Relaxed crystal structures

Nb3Co (Pm-3n), relaxed in r2SCAN:
{"group": "Pm-3n", "cell": {"a": 5.068}, "sites": [["Nb", "6c", 0.25, 0, 0.5], ["Co", "2a", 0, 0, 0]]}

Nb3B (Pm-3n), relaxed in r2SCAN:
{"group": "Pm-3n", "cell": {"a": 4.95}, "sites": [["Nb", "6c", 0.25, 0, 0.5], ["B", "2a", 0, 0, 0]]}
